Relaxed structures from a DFT study of Cd on C's site in SiC (P63mc)

They can include metastable forms and reference structures, such as a clean host or a free molecule. Learned potentials proposed many of the starting structures, and made any amorphous part.

A periodic cell (C91CdSi92, charge -1, atomic moments summing to 0.6 μB), relaxed in r2SCAN:
184
Lattice="1.5389 7.9964 10.0772 10.7724 7.9964 0 -9.2335 10.6619 0" pbc="T T T"
Si -0.001 5.316 0
Si 6.155 5.339 0.008
Si -4.618 7.997 0.003
Si -1.544 7.979 0.014
Si 1.541 7.981 0.014
Si -0.004 10.648 0.005
Si -6.162 10.667 -0.001
Si -3.083 10.655 0.006
Si 3.071 10.659 0
Si -4.62 13.331 0.004
Si -1.541 13.324 0.003
Si 1.548 13.328 0
Si 4.626 13.324 0.009
Si 3.083 15.994 0.006
C 1.601 2.7 1.78
C 9.17 10.691 1.782
C 1.534 18.588 1.786
C -0.001 5.317 1.892
C 3.09 5.335 1.88
C -4.624 7.995 1.89
C -1.546 7.983 1.897
C 1.542 7.985 1.897
C 4.622 8 1.884
C 7.7 7.996 1.888
C -6.168 10.666 1.893
C -3.086 10.653 1.891
C -0.007 10.653 1.891
C 3.069 10.656 1.886
C 6.148 10.661 1.877
C -4.608 13.328 1.887
C -1.537 13.318 1.887
C 1.539 13.32 1.887
C 4.618 13.319 1.893
C 7.687 13.325 1.883
C -3.071 15.997 1.892
C -0.002 15.979 1.88
C 3.075 15.989 1.891
Si 10.771 9.774 2.137
Si -1.548 4.425 2.508
Si 1.555 4.437 2.513
Si -3.088 7.103 2.521
Si -0.002 7.094 2.524
Si 3.089 7.108 2.521
Si 6.161 7.11 2.522
Si -4.631 9.773 2.522
Si -1.547 9.763 2.52
Si 1.532 9.765 2.519
Si 4.611 9.776 2.514
Si 7.693 9.778 2.506
Si -3.074 12.432 2.519
Si 0.001 12.431 2.518
Si 3.075 12.433 2.516
Si 6.154 12.432 2.517
Si -6.155 12.452 2.515
Si -4.61 15.105 2.52
Si -1.538 15.092 2.517
Si 1.537 15.098 2.516
Si 4.611 15.098 2.518
Si 0.006 17.756 2.511
Si 3.058 17.769 2.514
C 1.606 4.556 4.405
C -0.006 7.101 4.414
C 3.102 7.144 4.411
C -4.637 9.773 4.413
C -1.55 9.763 4.41
C 1.522 9.769 4.41
C 4.583 9.783 4.406
C 7.59 9.762 4.405
C -6.049 12.446 4.409
C -3.047 12.419 4.411
C 0.007 12.427 4.41
C 3.074 12.431 4.409
C 6.146 12.437 4.411
C 9.195 12.475 4.409
C -4.599 15.11 4.412
C -1.557 15.059 4.411
C 1.535 15.083 4.411
C 4.618 15.083 4.411
C 7.674 15.118 4.413
C -0.074 17.652 4.407
C 3.086 17.717 4.415
C -3.081 17.767 4.415
Cd 1.58 20.436 4.388
Si 0.005 5.316 5.03
Si -1.547 7.989 5.033
Si 1.539 7.992 5.03
Si 4.625 8.013 5.033
Si -3.089 10.651 5.031
Si -0.012 10.653 5.03
Si 3.056 10.658 5.031
Si 6.101 10.664 5.036
Si -4.564 13.331 5.04
Si -1.533 13.302 5.033
Si 1.539 13.314 5.034
Si 4.612 13.319 5.032
Si 7.668 13.35 5.04
Si -0.028 15.925 5.042
Si -6.115 16.04 5.037
Si -3.07 15.988 5.037
Si 3.081 15.959 5.042
Si 6.139 15.998 5.037
Si -1.543 18.648 5.035
Si 4.597 18.671 5.036
Si 8.942 10.777 5.177
Si 1.472 18.33 5.185
Si 3.381 21.519 5.179
C 1.537 7.986 6.915
C -3.092 10.651 6.915
C -0.012 10.654 6.915
C 3.071 10.66 6.915
C 6.148 10.661 6.925
C -4.596 13.328 6.934
C -1.535 13.321 6.919
C 1.539 13.322 6.921
C 4.615 13.327 6.918
C 7.684 13.331 6.932
C 10.769 13.314 6.915
C -6.132 16.002 6.928
C -3.07 15.992 6.929
C -0.003 15.969 6.938
C 3.077 15.977 6.936
C 6.144 15.995 6.926
C 9.224 15.982 6.918
C -4.606 18.662 6.92
C -1.534 18.654 6.927
C 4.604 18.661 6.926
C 1.531 18.595 7.034
C -0.044 21.34 7.022
C 3.137 21.355 7.041
Si -0.008 8.873 7.536
Si 3.081 8.879 7.537
Si -1.559 11.547 7.534
Si 1.53 11.546 7.539
Si 4.618 11.553 7.54
Si -7.689 16.862 7.536
Si 7.666 11.565 7.603
Si -3.067 14.213 7.561
Si -0.002 14.199 7.563
Si 3.078 14.205 7.561
Si 6.149 14.221 7.557
Si 9.233 14.207 7.554
Si 1.537 16.837 7.609
Si -4.605 16.889 7.561
Si -1.534 16.875 7.562
Si 4.607 16.882 7.559
Si 7.688 16.876 7.551
Si -3.074 19.548 7.558
Si -0.004 19.538 7.579
Si 3.074 19.549 7.572
Si 6.149 19.548 7.555
Si 1.546 22.207 7.569
Si 4.656 22.23 7.602
C 3.08 8.881 9.422
C 1.535 11.549 9.423
C -1.568 11.559 9.408
C 4.639 11.565 9.412
C 6.156 14.222 9.45
C 9.235 14.212 9.45
C 7.694 16.88 9.447
C 10.766 16.873 9.421
C 6.147 19.544 9.45
C 3.081 24.845 9.412
C -3.074 14.219 9.454
C -0.001 14.202 9.456
C 3.078 14.205 9.455
C 1.536 16.848 9.491
C -4.612 16.887 9.456
C -1.537 16.875 9.457
C 4.611 16.878 9.455
C -3.078 19.548 9.455
C -0.007 19.538 9.47
C 3.073 19.542 9.465
C -1.551 22.224 9.483
C 1.539 22.205 9.461
C 4.646 22.221 9.487
Si 1.538 7.963 10.017
Si -0.029 10.67 10.014
Si 3.103 10.675 10.017
Si -1.545 13.321 10.072
Si 4.623 13.326 10.071
Si 6.156 15.995 10.074
Si 9.237 15.991 10.071
Si 7.688 18.659 10.065
Si 1.543 23.98 10.07

A periodic cell (C91CdSi92, charge +1, atomic moments summing to 0.6 μB), relaxed in r2SCAN:
184
Lattice="1.5389 7.9964 10.0772 10.7724 7.9964 0 -9.2335 10.6619 0" pbc="T T T"
Si 6.156 5.341 0.008
Si -4.619 7.996 0.005
Si -1.547 7.979 0.019
Si 1.543 7.98 0.017
Si -0.005 10.65 0.017
Si -3.087 10.654 0.013
Si 3.075 10.658 0.006
Si -4.618 13.33 0.001
Si -1.54 13.325 0.013
Si 1.545 13.327 0.011
Si 4.625 13.323 0.011
Si 3.08 15.996 0.005
C 1.62 2.711 1.752
C 9.171 10.692 1.77
C 1.533 18.601 1.783
C 0.002 5.316 1.892
C 3.093 5.336 1.878
C -4.623 7.995 1.892
C -1.544 7.984 1.9
C 1.542 7.986 1.898
C 4.621 7.999 1.884
C 7.699 7.998 1.889
C -6.167 10.668 1.894
C -3.086 10.655 1.895
C -0.005 10.656 1.897
C 3.072 10.657 1.889
C 6.15 10.662 1.878
C -4.605 13.33 1.886
C -1.535 13.323 1.893
C 1.54 13.325 1.893
C 4.617 13.324 1.895
C 7.691 13.322 1.887
C -3.071 15.999 1.892
C 0 15.989 1.884
C 3.074 15.998 1.895
Si 10.791 9.802 2.056
Si -1.544 4.422 2.495
Si 1.56 4.44 2.49
Si -3.085 7.101 2.518
Si -0.001 7.095 2.522
Si 3.088 7.109 2.516
Si 6.158 7.112 2.519
Si -4.628 9.771 2.521
Si -1.545 9.764 2.522
Si 1.534 9.766 2.521
Si 4.612 9.774 2.512
Si 7.693 9.78 2.491
Si -3.072 12.434 2.517
Si 0.003 12.434 2.523
Si 3.077 12.434 2.519
Si 6.153 12.434 2.514
Si -6.148 12.454 2.494
Si -4.607 15.107 2.515
Si -1.538 15.099 2.517
Si 1.536 15.102 2.517
Si 4.611 15.104 2.516
Si 0.005 17.765 2.499
Si 3.056 17.779 2.502
Cd 1.579 20.404 4.317
C 1.583 4.503 4.402
C -0.006 7.092 4.413
C 3.089 7.128 4.409
C -4.633 9.769 4.414
C -1.549 9.762 4.411
C 1.526 9.767 4.41
C 4.591 9.774 4.406
C 7.623 9.758 4.405
C -6.08 12.441 4.406
C -3.054 12.423 4.41
C 0.005 12.431 4.413
C 3.076 12.435 4.41
C 6.146 12.437 4.41
C 9.232 12.411 4.411
C -4.604 15.105 4.411
C -1.554 15.078 4.412
C 1.532 15.095 4.414
C 4.61 15.106 4.411
C 7.686 15.099 4.413
C -0.055 17.702 4.413
C -3.086 17.765 4.414
C 3.052 17.783 4.42
Si 0.006 5.32 5.041
Si -1.544 7.988 5.035
Si 1.535 7.992 5.031
Si 4.617 8.005 5.035
Si -3.085 10.65 5.034
Si -0.01 10.654 5.031
Si 3.059 10.659 5.031
Si 6.096 10.666 5.038
Si -4.556 13.332 5.042
Si -1.531 13.309 5.035
Si 1.539 13.316 5.036
Si 4.606 13.329 5.034
Si 7.667 13.336 5.044
Si -0.027 15.931 5.048
Si -6.114 16.035 5.037
Si -3.074 15.99 5.041
Si 6.146 15.992 5.04
Si -1.564 18.642 5.048
Si 3.071 15.965 5.05
Si 4.614 18.665 5.05
Si 8.92 10.762 5.221
Si 3.41 21.516 5.195
Si 1.463 18.297 5.258
C 1.536 7.986 6.914
C -3.091 10.654 6.916
C -0.01 10.657 6.913
C 3.075 10.662 6.913
C 6.152 10.659 6.922
C -4.604 13.327 6.933
C -1.538 13.325 6.918
C 1.539 13.326 6.921
C 4.617 13.332 6.915
C 7.69 13.324 6.931
C 10.769 13.314 6.919
C -6.14 15.995 6.924
C -3.074 15.991 6.93
C -0.004 15.977 6.94
C 3.074 15.986 6.938
C 6.149 15.994 6.925
C 9.225 15.982 6.918
C -4.612 18.658 6.919
C -1.54 18.653 6.933
C 4.607 18.659 6.931
C -0.037 21.331 7.025
C 3.118 21.343 7.014
C 1.528 18.603 7.054
Si -0.008 8.877 7.533
Si 3.078 8.88 7.533
Si -1.556 11.55 7.532
Si 1.532 11.549 7.534
Si 4.619 11.557 7.533
Si -7.69 16.867 7.539
Si 7.657 11.569 7.615
Si -3.069 14.214 7.564
Si -0.003 14.198 7.564
Si 3.079 14.205 7.56
Si 6.152 14.222 7.557
Si 9.232 14.212 7.558
Si 1.535 16.824 7.632
Si -4.608 16.887 7.562
Si -1.541 16.872 7.569
Si 4.614 16.878 7.566
Si 7.691 16.878 7.553
Si -3.083 19.545 7.562
Si -0.022 19.53 7.606
Si 3.087 19.539 7.592
Si 6.155 19.545 7.561
Si 1.543 22.219 7.584
Si 4.659 22.231 7.61
C 3.081 8.882 9.419
C -1.569 11.563 9.407
C 1.538 11.552 9.418
C 4.649 11.569 9.402
C 6.16 14.222 9.448
C 7.695 16.882 9.447
C 10.765 16.876 9.418
C 3.08 24.847 9.415
C -3.077 14.218 9.456
C -0.001 14.204 9.456
C 3.08 14.207 9.453
C 9.236 14.213 9.451
C -4.615 16.885 9.457
C -1.538 16.875 9.46
C 1.536 16.853 9.5
C 4.612 16.878 9.458
C -3.079 19.548 9.456
C -0.009 19.539 9.481
C 3.073 19.543 9.472
C 6.147 19.545 9.453
C -1.545 22.222 9.484
C 1.54 22.206 9.465
C 4.636 22.217 9.484
Si 1.536 7.966 10.002
Si -0.032 10.675 9.994
Si 3.115 10.683 9.987
Si -1.544 13.323 10.071
Si 1.54 13.316 10.071
Si 4.627 13.328 10.065
Si 6.158 15.995 10.074
Si 9.236 15.993 10.067
Si -4.623 18.662 10.072
Si 7.689 18.66 10.064
Si 1.541 23.985 10.072

A periodic cell (C91CdSi92, charge +3, atomic moments summing to 0.5 μB), relaxed in r2SCAN:
184
Lattice="1.5389 7.9964 10.0772 10.7724 7.9964 0 -9.2335 10.6619 0" pbc="T T T"
Si 6.155 5.341 0.008
Si -4.619 7.994 0.001
Si -1.549 7.983 0.015
Si 1.545 7.983 0.015
Si -3.084 10.653 0.008
Si -0.004 10.653 0.017
Si 3.077 10.655 0.007
Si -4.617 13.325 0.001
Si -1.54 13.323 0.013
Si 1.541 13.322 0.013
Si 4.625 13.319 0.009
Si 3.082 15.991 0.002
C 1.593 2.696 1.794
C 9.178 10.693 1.794
C 1.538 18.606 1.807
C -0.001 5.322 1.891
C 3.085 5.33 1.882
C -4.622 7.996 1.887
C -1.543 7.988 1.896
C 1.541 7.988 1.896
C 4.62 7.996 1.885
C 7.699 7.997 1.89
C -6.162 10.663 1.892
C -3.083 10.657 1.891
C -0.003 10.657 1.894
C 3.075 10.657 1.89
C 6.151 10.662 1.88
C -4.614 13.327 1.889
C -1.538 13.323 1.892
C 1.539 13.322 1.892
C 4.616 13.322 1.891
C 7.687 13.327 1.882
C -3.074 15.996 1.892
C 0.001 15.987 1.886
C 3.076 15.988 1.889
Si 10.771 9.789 1.967
Si -1.551 4.449 2.487
Si 1.549 4.449 2.487
Si -3.085 7.108 2.514
Si -0.001 7.105 2.519
Si 3.084 7.109 2.512
Si 6.154 7.108 2.518
Si -4.619 9.768 2.518
Si -1.542 9.767 2.519
Si 1.536 9.768 2.518
Si 4.612 9.771 2.51
Si 7.683 9.776 2.485
Si -6.146 12.44 2.49
Si -3.074 12.433 2.514
Si 0 12.432 2.522
Si 3.077 12.432 2.519
Si 6.151 12.437 2.512
Si -4.611 15.106 2.512
Si -1.54 15.098 2.514
Si 1.538 15.095 2.516
Si 4.618 15.098 2.512
Si -0.003 17.757 2.491
Si 3.079 17.758 2.493
Cd 1.535 20.37 4.288
C 1.547 4.462 4.403
C -0.002 7.103 4.411
C 3.082 7.117 4.407
C -4.622 9.772 4.411
C -1.543 9.769 4.41
C 1.534 9.768 4.409
C 4.604 9.767 4.405
C 7.675 9.767 4.402
C -6.137 12.431 4.408
C -3.069 12.428 4.408
C 0 12.432 4.412
C 3.076 12.433 4.411
C 6.15 12.437 4.41
C 9.223 12.459 4.403
C -4.609 15.104 4.41
C -1.55 15.091 4.409
C 1.538 15.092 4.414
C 4.625 15.093 4.408
C 7.689 15.115 4.408
C -0.017 17.747 4.41
C 3.091 17.749 4.41
C -3.075 17.769 4.413
Si -1.54 7.999 5.035
Si 1.537 7.998 5.033
Si 4.62 7.998 5.037
Si -3.077 10.651 5.037
Si -0.004 10.655 5.031
Si 3.065 10.659 5.032
Si 6.099 10.673 5.042
Si -4.559 13.338 5.048
Si -1.532 13.315 5.037
Si 1.538 13.309 5.037
Si 4.607 13.32 5.037
Si 7.65 13.368 5.046
Si -6.112 16.031 5.043
Si -3.072 15.994 5.043
Si 6.152 15.995 5.042
Si -0.003 5.347 5.051
Si -0.017 15.925 5.05
Si 3.092 15.927 5.051
Si -1.556 18.647 5.057
Si 4.633 18.646 5.06
Si 8.885 10.865 5.222
Si 3.423 21.525 5.222
Si 1.537 18.204 5.259
C 1.538 7.99 6.917
C -3.086 10.656 6.918
C -0.006 10.659 6.916
C 3.078 10.66 6.916
C 6.156 10.658 6.923
C -4.612 13.324 6.931
C -1.541 13.326 6.918
C 1.539 13.325 6.922
C 4.619 13.328 6.919
C 7.69 13.328 6.93
C 10.768 13.321 6.923
C -6.147 15.99 6.925
C -3.076 15.99 6.928
C -0.002 15.981 6.936
C 3.078 15.982 6.936
C 6.153 15.993 6.926
C 9.228 15.987 6.919
C -4.612 18.656 6.92
C -1.539 18.654 6.932
C 4.613 18.653 6.933
C 1.537 18.619 7.02
C -0.021 21.332 6.997
C 3.096 21.33 6.997
Si -0.007 8.881 7.533
Si 3.08 8.881 7.534
Si -1.552 11.55 7.533
Si 1.535 11.548 7.533
Si 4.616 11.555 7.538
Si -7.692 16.876 7.541
Si 7.649 11.575 7.614
Si -3.07 14.215 7.562
Si -0.003 14.197 7.562
Si 3.08 14.199 7.562
Si 6.149 14.223 7.561
Si 9.23 14.222 7.561
Si 1.538 16.814 7.631
Si -4.608 16.886 7.561
Si -1.544 16.871 7.569
Si 4.621 16.872 7.569
Si 7.693 16.879 7.555
Si -3.084 19.543 7.564
Si -0.025 19.529 7.595
Si 3.099 19.528 7.596
Si 6.16 19.54 7.564
Si 1.538 22.233 7.589
Si 4.664 22.233 7.613
C 3.082 8.881 9.426
C -1.568 11.563 9.415
C 1.538 11.553 9.425
C 4.643 11.563 9.418
C 7.695 16.881 9.45
C 10.767 16.877 9.425
C 3.079 24.847 9.422
C -3.082 14.217 9.452
C -0.003 14.208 9.454
C 3.079 14.208 9.454
C 6.159 14.219 9.451
C 9.236 14.214 9.453
C -4.618 16.881 9.453
C -1.539 16.876 9.457
C 1.537 16.86 9.492
C 4.614 16.877 9.457
C -3.078 19.547 9.455
C -0.004 19.541 9.468
C 3.075 19.541 9.469
C 6.148 19.543 9.452
C -1.543 22.218 9.481
C 1.538 22.206 9.464
C 4.627 22.21 9.479
Si 1.538 7.962 9.989
Si -0.035 10.68 9.981
Si 3.11 10.68 9.983
Si -1.547 13.329 10.067
Si 1.538 13.325 10.069
Si 4.625 13.331 10.067
Si 6.158 15.993 10.075
Si 9.231 15.992 10.065
Si -4.617 18.656 10.068
Si 7.686 18.658 10.065
Si 1.537 23.983 10.074

A periodic cell (C47CdSi48, charge +4), relaxed in HSE06:
96
Lattice="0 0 10.0772 9.2335 5.3309 0 0 10.6619 0" pbc="T T T"
Si 0 5.338 0.002
Si 3.086 5.347 0.009
Si 6.149 5.325 0.002
Si 1.548 7.98 0.008
Si 4.598 7.994 0.008
Si 3.085 10.657 0.002
Si 6.147 10.676 0.007
Si 4.635 13.325 0.009
Si 7.685 13.311 0.008
C 7.665 8.01 1.849
C 9.232 15.959 1.85
C 1.565 2.68 1.85
C 4.621 2.667 1.893
C 3.082 5.332 1.893
C 6.156 5.329 1.898
Si 9.231 7.106 1.885
C 1.537 7.991 1.892
C 4.613 7.998 1.892
C 3.076 10.662 1.898
C 6.15 10.661 1.891
C 9.232 10.659 1.898
C 7.695 13.32 1.893
Si 4.615 4.441 2.516
Si 1.544 4.463 2.496
Si 3.076 7.108 2.507
Si 6.131 7.101 2.498
Si 1.552 9.755 2.495
Si 4.615 9.771 2.517
Si 7.686 9.792 2.496
Si 3.098 12.433 2.496
Si 6.155 12.435 2.507
Si 9.232 12.438 2.517
Si 7.678 15.085 2.498
Cd 0.009 1.776 4.284
C 4.625 4.446 4.415
C 1.55 4.468 4.407
C 3.076 7.112 4.401
C 6.125 7.103 4.409
C 1.557 9.751 4.406
C 4.608 9.775 4.416
C 7.684 9.799 4.406
C 3.105 12.434 4.406
C 6.157 12.431 4.401
C 9.232 12.429 4.416
C 7.677 15.077 4.409
Si 4.558 8.014 5.05
Si 7.681 13.264 5.05
Si -0.001 5.341 5.063
Si 6.146 5.324 5.064
Si 3.122 5.37 5.05
Si 1.548 7.937 5.052
Si 3.088 10.655 5.062
Si 6.109 10.698 5.052
Si 4.672 13.344 5.051
Si 1.944 2.899 5.228
Si 7.301 8.222 5.22
Si 0 10.2 5.223
C 0 5.335 6.931
C 3.085 5.336 6.929
C 6.151 5.327 6.932
C 1.54 7.986 6.929
C 4.607 7.997 6.928
C 3.082 10.658 6.931
C 6.148 10.665 6.929
C 4.626 13.329 6.929
C 7.693 13.316 6.928
C 1.555 2.674 6.979
C 7.68 8.004 6.978
C 0.001 10.643 6.979
Si 0 3.585 7.566
Si 3.139 3.588 7.604
Si 1.544 6.213 7.574
Si 4.619 6.226 7.574
Si 7.668 6.202 7.566
Si 0.001 8.817 7.601
Si 3.071 8.882 7.574
Si 6.099 8.916 7.6
Si 1.568 11.533 7.566
Si 7.689 11.543 7.574
Si 4.616 11.556 7.574
Si 6.164 14.212 7.574
C 0 3.555 9.447
C 7.694 6.217 9.446
C 1.542 11.549 9.447
C 3.11 3.572 9.466
C 1.542 6.211 9.459
C 4.622 6.224 9.46
C 0 8.847 9.463
C 3.071 8.885 9.459
C 6.123 8.902 9.462
C 7.692 11.542 9.459
C 4.612 11.556 9.459
C 6.164 14.215 9.46
Si 1.575 2.686 9.991
Si 7.657 8.016 9.991
Si 0 10.618 9.991

A periodic cell (C47CdSi48, charge +3, net moment 1 μB), relaxed in HSE06:
96
Lattice="0 0 10.0772 9.2335 5.3309 0 0 10.6619 0" pbc="T T T"
Si 3.095 5.345 0
Si 6.16 5.331 -0.001
Si 1.552 7.982 0.005
Si 4.607 8.002 0.002
Si 6.151 10.675 0.001
Si 4.639 13.332 0
Si 7.695 13.312 0.006
C 1.605 2.704 1.797
C 7.651 8.029 1.805
C 0.006 10.616 1.814
C 0.006 5.328 1.893
C 3.093 5.339 1.886
C 6.168 5.336 1.895
C 1.544 7.992 1.89
C 4.618 8.004 1.888
C 3.078 10.667 1.894
C 6.155 10.667 1.887
C 4.631 13.335 1.886
C 7.702 13.322 1.891
Si 0.015 1.798 1.954
Si 4.626 4.447 2.509
Si 1.556 4.455 2.485
Si 0.005 7.105 2.511
Si 3.084 7.113 2.502
Si 6.151 7.115 2.489
Si 1.545 9.764 2.49
Si 4.619 9.778 2.511
Si 7.69 9.783 2.489
Si 3.096 12.447 2.484
Si 6.162 12.439 2.502
Si 7.699 15.095 2.491
Cd 9.225 7.035 4.28
C 4.631 4.448 4.408
C 1.554 4.465 4.399
C 0.004 7.099 4.411
C 3.084 7.115 4.397
C 6.141 7.107 4.405
C 1.557 9.759 4.405
C 4.613 9.778 4.41
C 7.693 9.795 4.403
C 3.099 12.438 4.399
C 6.16 12.433 4.397
C 7.686 15.084 4.408
Si 3.122 5.366 5.041
Si 1.554 7.943 5.046
Si 4.573 8.015 5.042
Si 6.12 10.694 5.044
Si 4.667 13.345 5.042
Si 7.686 13.269 5.043
Si 0.006 5.338 5.053
Si 6.154 5.328 5.056
Si 3.09 10.659 5.054
Si 1.899 2.877 5.215
Si 7.343 8.207 5.227
Si 0.004 10.195 5.26
C 0.006 5.334 6.924
C 3.091 5.338 6.919
C 6.158 5.329 6.926
C 1.545 7.986 6.924
C 4.613 8 6.921
C 3.086 10.661 6.924
C 6.153 10.667 6.921
C 4.632 13.33 6.919
C 7.699 13.316 6.923
C 1.563 2.676 6.981
C 7.675 8.009 6.996
C 0.004 10.624 7.013
Si 0.005 3.583 7.569
Si 3.143 3.588 7.591
Si 1.551 6.213 7.567
Si 4.625 6.229 7.567
Si 7.674 6.204 7.575
Si 0.006 8.813 7.612
Si 3.076 8.883 7.567
Si 6.105 8.917 7.598
Si 1.57 11.535 7.571
Si 7.694 11.543 7.567
Si 4.621 11.558 7.567
Si 6.17 14.213 7.568
C 0.008 3.56 9.44
C 3.124 3.578 9.444
C 7.697 6.22 9.445
C 6.124 8.909 9.45
C 1.55 11.552 9.443
C 1.55 6.212 9.454
C 4.63 6.23 9.454
C 0.007 8.841 9.461
C 3.075 8.888 9.454
C 7.698 11.543 9.454
C 4.618 11.56 9.453
C 6.173 14.218 9.455
Si 1.586 2.691 9.994
Si 7.663 8.02 9.998
Si 0.006 10.624 10.002
Si 0.007 5.334 10.074
Si 3.086 10.663 10.074

A periodic cell (C47CdSi48, charge +2, net moment 2 μB), relaxed in HSE06:
96
Lattice="0 0 10.0772 9.2335 5.3309 0 0 10.6619 0" pbc="T T T"
Si 0.002 5.33 0
Si 3.093 5.345 0.007
Si 6.156 5.33 0.001
Si 1.544 7.982 0.006
Si 4.604 8.002 0.002
Si 3.078 10.663 0
Si 6.146 10.671 0.003
Si 4.636 13.332 0.007
Si 7.692 13.311 0.005
C 1.587 2.696 1.813
C 7.642 8.023 1.807
C 9.227 15.938 1.811
C 0 5.324 1.895
C 3.087 5.341 1.889
C 6.159 5.333 1.895
C 1.536 7.991 1.892
C 4.61 8.003 1.886
C 3.07 10.666 1.895
C 6.149 10.661 1.889
C 4.628 13.331 1.89
C 7.694 13.316 1.888
Si 9.225 7.111 2.022
Si 3.091 1.784 2.499
Si 4.618 4.444 2.516
Si 1.552 4.456 2.501
Si 3.077 7.114 2.511
Si 6.14 7.11 2.496
Si 1.532 9.766 2.496
Si 4.61 9.775 2.515
Si 7.686 9.773 2.494
Si 6.157 12.432 2.511
Si 9.231 12.433 2.516
Si 7.686 15.086 2.499
Cd 0.089 1.768 4.345
C 4.618 4.446 4.412
C 1.583 4.525 4.404
C 3.076 7.136 4.403
C 6.096 7.098 4.405
C 1.528 9.773 4.408
C 4.602 9.777 4.412
C 7.693 9.768 4.407
C 3.142 12.443 4.405
C 6.161 12.412 4.402
C 9.228 12.428 4.413
C 7.638 15.029 4.406
Si 0.01 5.332 5.049
Si 6.14 5.318 5.049
Si 3.116 5.385 5.042
Si 1.536 7.961 5.045
Si 4.563 8.018 5.043
Si 3.076 10.671 5.049
Si 6.12 10.676 5.044
Si 4.669 13.334 5.042
Si 7.675 13.259 5.043
Si 1.916 2.907 5.215
Si 7.356 8.145 5.199
Si 9.168 15.587 5.217
C 0.003 5.331 6.925
C 3.091 5.344 6.926
C 6.154 5.328 6.926
C 1.54 7.987 6.925
C 4.609 8.003 6.924
C 3.078 10.663 6.924
C 6.15 10.663 6.924
C 4.633 13.33 6.926
C 7.695 13.312 6.926
C 1.586 2.694 7.013
C 7.673 8.004 6.988
C 9.228 15.954 7.004
Si 0.011 3.575 7.566
Si 3.138 3.587 7.601
Si 1.549 6.213 7.566
Si 4.622 6.23 7.567
Si 7.674 6.203 7.573
Si 0.002 8.823 7.6
Si 3.07 8.886 7.566
Si 6.11 8.912 7.592
Si 1.56 11.545 7.565
Si 7.692 11.54 7.567
Si 4.617 11.558 7.565
Si 6.168 14.211 7.567
C 0.002 3.557 9.444
C 7.691 6.217 9.446
C 6.123 8.906 9.448
C 1.542 11.55 9.444
C 3.125 3.58 9.46
C 1.546 6.211 9.457
C 4.627 6.23 9.456
C 0.002 8.84 9.456
C 3.069 8.887 9.455
C 7.693 11.54 9.455
C 4.613 11.559 9.456
C 6.17 14.217 9.456
Si 1.579 2.688 10.009
Si 7.661 8.016 10.006
Si -0.001 10.622 10.008

A periodic cell (C47CdSi48, charge +1, net moment 1 μB), relaxed in HSE06:
96
Lattice="0 0 10.0772 9.2335 5.3309 0 0 10.6619 0" pbc="T T T"
Si 0.003 5.326 0
Si 3.096 5.343 0.001
Si 6.16 5.333 0.005
Si 1.543 7.982 0.011
Si 4.605 8.006 0.006
Si 3.075 10.667 0
Si 6.146 10.67 0.009
Si 4.636 13.337 0.001
Si 7.696 13.31 0.009
C 1.628 2.719 1.759
C 7.644 8.027 1.788
C -0.001 10.606 1.791
C 0.003 5.322 1.895
C 3.095 5.347 1.886
C 6.165 5.336 1.897
C 1.54 7.994 1.897
C 4.613 8.006 1.89
C 3.07 10.67 1.895
C 6.153 10.664 1.895
C 4.638 13.334 1.886
C 7.699 13.318 1.891
Si 0.035 1.804 2.054
Si 3.09 1.795 2.491
Si 1.561 4.448 2.491
Si 4.624 4.447 2.515
Si 0.001 7.1 2.517
Si 3.08 7.118 2.513
Si 6.156 7.118 2.498
Si 1.521 9.779 2.5
Si 4.61 9.779 2.517
Si 7.69 9.757 2.5
Si 6.163 12.435 2.514
Si 7.702 15.098 2.5
Cd 0.033 1.752 4.317
C 4.616 4.443 4.411
C 1.581 4.515 4.399
C 3.067 7.138 4.405
C 6.083 7.097 4.409
C 7.696 9.744 4.415
C 1.511 9.79 4.416
C 4.598 9.776 4.413
C 3.148 12.443 4.399
C 6.166 12.406 4.405
C 9.226 12.423 4.414
C 7.639 15.03 4.41
Si 0.008 5.32 5.044
Si 6.14 5.319 5.045
Si 3.109 5.381 5.036
Si 1.526 7.972 5.044
Si 4.562 8.015 5.043
Si 3.069 10.675 5.044
Si 6.126 10.662 5.043
Si 4.669 13.33 5.036
Si 7.677 13.263 5.043
Si 1.877 2.873 5.182
Si 7.367 8.107 5.234
Si 9.152 15.622 5.251
C 0.001 5.328 6.923
C 3.09 5.345 6.918
C 6.153 5.328 6.925
C 1.538 7.986 6.926
C 4.604 8.003 6.926
C 3.076 10.663 6.923
C 6.147 10.663 6.925
C 4.635 13.329 6.918
C 7.694 13.309 6.928
C 1.581 2.691 6.997
C 7.651 8.011 7.029
C 9.224 15.937 7.042
Si 0.006 3.57 7.566
Si 3.135 3.586 7.581
Si 1.548 6.212 7.563
Si 4.62 6.23 7.566
Si 7.674 6.204 7.586
Si 0 8.818 7.612
Si 3.067 8.885 7.566
Si 6.104 8.914 7.604
Si 1.554 11.544 7.566
Si 7.69 11.538 7.566
Si 4.615 11.559 7.563
Si 6.167 14.211 7.566
C 0.006 3.559 9.439
C 3.136 3.587 9.433
C 1.546 11.552 9.439
C 1.548 6.21 9.456
C 4.629 6.234 9.455
C 7.689 6.216 9.452
C 0.004 8.831 9.46
C 3.068 8.888 9.457
C 6.115 8.912 9.453
C 7.693 11.538 9.457
C 4.614 11.561 9.456
C 6.175 14.218 9.456
Si 1.59 2.695 9.997
Si 7.663 8.016 10.013
Si 0.001 10.624 10.015
